Relaxed structures: Pm-3m CuAu3(110) on F-43m InP(110)

1 cell of CuAu3(110) on 1 of InP(110), with [001] along [1-10]; the film is strained by +4.1% and +4.1% in the plane and −3.2% along its normal. The learned potential PET-MAD placed the film on the substrate, for up to three pairs of terminations. DFT then relaxed up to 6 Å on each side of the interface, with the rest of the substrate held and the rest of the film rigid, and the same atoms of each slab alone.

The interface (15 Au, 5 Cu, 11 In and 11 P atoms), relaxed in r2SCAN+rVV10:
42
Lattice="4.162 0 0 0 5.886 0 0 0 48" pbc="T T F"
P 2.079 4.235 6.602
In 4.16 5.468 7.263
In 2.084 2.93 8.822
P 0.002 1.466 8.922
P 2.082 4.383 10.956
In 0.002 5.865 11.016
P 0 1.472 13.062
In 2.081 2.943 13.062
In 0 0 15.143
P 2.081 4.415 15.143
P 0 1.472 17.224
In 2.081 2.943 17.224
In 0 0 19.305
P 2.081 4.415 19.305
P 0 1.472 21.387
In 2.081 2.943 21.387
In 0.001 0.004 23.483
P 2.082 4.423 23.451
In 2.084 2.916 25.493
P 0.003 1.451 25.58
P 2.085 4.317 27.621
In 0.004 0.067 27.738
Au 2.085 2.541 29.222
Cu 2.085 5.681 29.456
Au 0.004 1.068 30.447
Au 0.005 3.992 30.56
Cu 2.089 2.518 31.928
Au 2.089 5.51 32.025
Au 0.009 1.167 33.239
Au 0.009 4.06 33.296
Au 2.09 2.614 34.647
Cu 2.09 5.557 34.647
Au 0.009 1.142 36.016
Au 0.009 4.085 36.016
Cu 2.09 2.618 37.403
Au 2.091 5.558 37.404
Au 0.009 1.166 38.711
Au 0.009 4.061 38.71
Au 2.098 2.615 40.2
Cu 2.099 5.562 40.214
Au 0.021 1.056 41.403
Au 0.022 4.177 41.401

The strained slab of Pm-3m CuAu3(110) alone (15 Au and 5 Cu atoms), relaxed in r2SCAN+rVV10:
20
Lattice="4.162 0 0 0 5.886 0 0 0 25.6" pbc="T T F"
Au 2.096 2.534 6.855
Cu 2.096 5.477 6.858
Au 0.015 0.995 7.739
Au 0.015 4.072 7.739
Cu 2.095 2.532 9.402
Au 2.095 5.475 9.384
Au 0.014 1.085 10.61
Au 0.014 3.978 10.61
Au 2.095 2.531 12.009
Cu 2.095 5.474 12.009
Au 0.014 1.06 13.377
Au 0.014 4.003 13.377
Cu 2.095 2.535 14.765
Au 2.095 5.476 14.766
Au 0.014 1.083 16.073
Au 0.014 3.978 16.072
Au 2.103 2.532 17.561
Cu 2.103 5.479 17.575
Au 0.025 0.973 18.765
Au 0.027 4.095 18.762

The interface (15 Au, 5 Cu, 11 In and 11 P atoms), relaxed in r2SCAN+rVV10:
42
Lattice="4.162 0 0 0 5.886 0 0 0 50.4" pbc="T T F"
P 2.079 4.235 7.549
In 4.16 5.468 8.21
In 2.084 2.93 9.769
P 0.002 1.466 9.869
P 2.082 4.383 11.903
In 0.002 5.865 11.963
P 0 1.472 14.009
In 2.081 2.943 14.009
In 0 0 16.09
P 2.081 4.415 16.09
P 0 1.472 18.171
In 2.081 2.943 18.171
In 0 0 20.252
P 2.081 4.415 20.252
P 0 1.472 22.333
In 2.081 2.943 22.333
P 2.055 4.41 24.419
In 4.134 5.873 24.397
P 4.136 1.459 26.473
In 2.073 2.942 26.508
In 0.052 0.09 28.662
P 2.068 4.394 28.662
Au 0.796 2.576 29.664
Cu 2.887 4.034 30.858
Au 3.007 1.088 30.967
Au 0.928 5.435 32.075
Au 0.95 2.498 32.372
Au 3.036 4.146 33.543
Cu 2.99 1.125 33.634
Au 0.94 5.656 34.9
Au 0.975 2.741 35.026
Au 3.063 1.18 36.319
Cu 3.063 4.123 36.319
Au 0.983 2.652 37.688
Au 0.983 5.595 37.688
Cu 3.062 1.093 39.029
Au 3.064 4.184 39.033
Au 0.98 2.536 40.302
Au 0.984 5.48 40.696
Au 3.065 1.22 41.709
Cu 3.068 4.071 41.689
Au 0.989 2.988 42.896

The strained slab of Pm-3m CuAu3(110) alone (15 Au and 5 Cu atoms), relaxed in r2SCAN+rVV10:
20
Lattice="4.162 0 0 0 5.886 0 0 0 26.88" pbc="T T F"
Au 0.905 2.9 6.914
Au 2.986 1.163 8.043
Cu 2.986 3.991 8.075
Au 0.905 5.394 8.973
Au 0.905 2.464 9.517
Cu 2.987 1.123 10.724
Au 2.987 4.208 10.704
Au 0.907 5.702 11.944
Au 0.908 2.755 12.131
Au 2.989 1.175 13.416
Cu 2.989 4.118 13.416
Au 0.908 2.647 14.784
Au 0.908 5.59 14.784
Cu 2.988 1.088 16.126
Au 2.99 4.178 16.13
Au 0.906 2.531 17.399
Au 0.909 5.474 17.792
Au 2.991 1.214 18.806
Cu 2.993 4.066 18.786
Au 0.915 2.983 19.993

The interface (15 Au, 5 Cu, 11 In and 11 P atoms), relaxed in r2SCAN+rVV10:
42
Lattice="4.162 0 0 0 5.886 0 0 0 48" pbc="T T F"
P 2.079 4.235 6.538
In 4.16 5.468 7.199
In 2.084 2.93 8.758
P 0.002 1.466 8.858
P 2.082 4.383 10.892
In 0.002 5.865 10.952
P 0 1.472 12.998
In 2.081 2.943 12.998
In 0 0 15.079
P 2.081 4.415 15.079
P 0 1.472 17.16
In 2.081 2.943 17.16
In 0 0 19.241
P 2.081 4.415 19.241
P 0 1.472 21.322
In 2.081 2.943 21.322
In 4.157 0 23.42
P 2.075 4.42 23.387
In 2.072 2.9 25.418
P 4.153 1.447 25.525
P 2.066 4.338 27.519
In 4.147 5.883 27.647
Au 2.063 2.99 29.435
Au 2.064 0.256 29.547
Cu 4.144 1.499 30.785
Au 4.141 4.459 30.886
Au 2.058 2.851 32.149
Au 2.059 5.822 32.255
Au 4.138 1.473 33.575
Cu 4.138 4.336 33.576
Au 2.056 2.932 34.925
Au 2.056 5.875 34.925
Cu 4.137 1.46 36.294
Au 4.137 4.404 36.294
Au 2.056 2.954 37.695
Au 2.055 5.853 37.696
Au 4.139 1.462 38.904
Cu 4.13 4.406 38.913
Au 2.063 0.063 40.584
Au 2.064 2.87 40.582
Cu 4.146 1.47 41.437
Au 4.144 4.409 41.468

The strained slab of Pm-3m CuAu3(110) alone (15 Au and 5 Cu atoms), relaxed in r2SCAN+rVV10:
20
Lattice="4.162 0 0 0 5.886 0 0 0 25.6" pbc="T T F"
Au 2.054 0.011 6.84
Au 2.054 2.776 6.838
Cu 4.133 1.393 8.027
Au 4.134 4.335 8.042
Au 2.051 2.885 9.527
Au 2.051 5.78 9.528
Au 4.133 1.391 10.837
Cu 4.131 4.335 10.844
Au 2.05 2.862 12.22
Au 2.05 5.805 12.22
Cu 4.131 1.39 13.588
Au 4.131 4.333 13.588
Au 2.05 2.884 14.99
Au 2.05 5.782 14.991
Au 4.133 1.392 16.199
Cu 4.125 4.335 16.207
Au 2.059 2.8 17.877
Au 2.058 5.879 17.878
Cu 4.141 1.399 18.731
Au 4.139 4.338 18.762
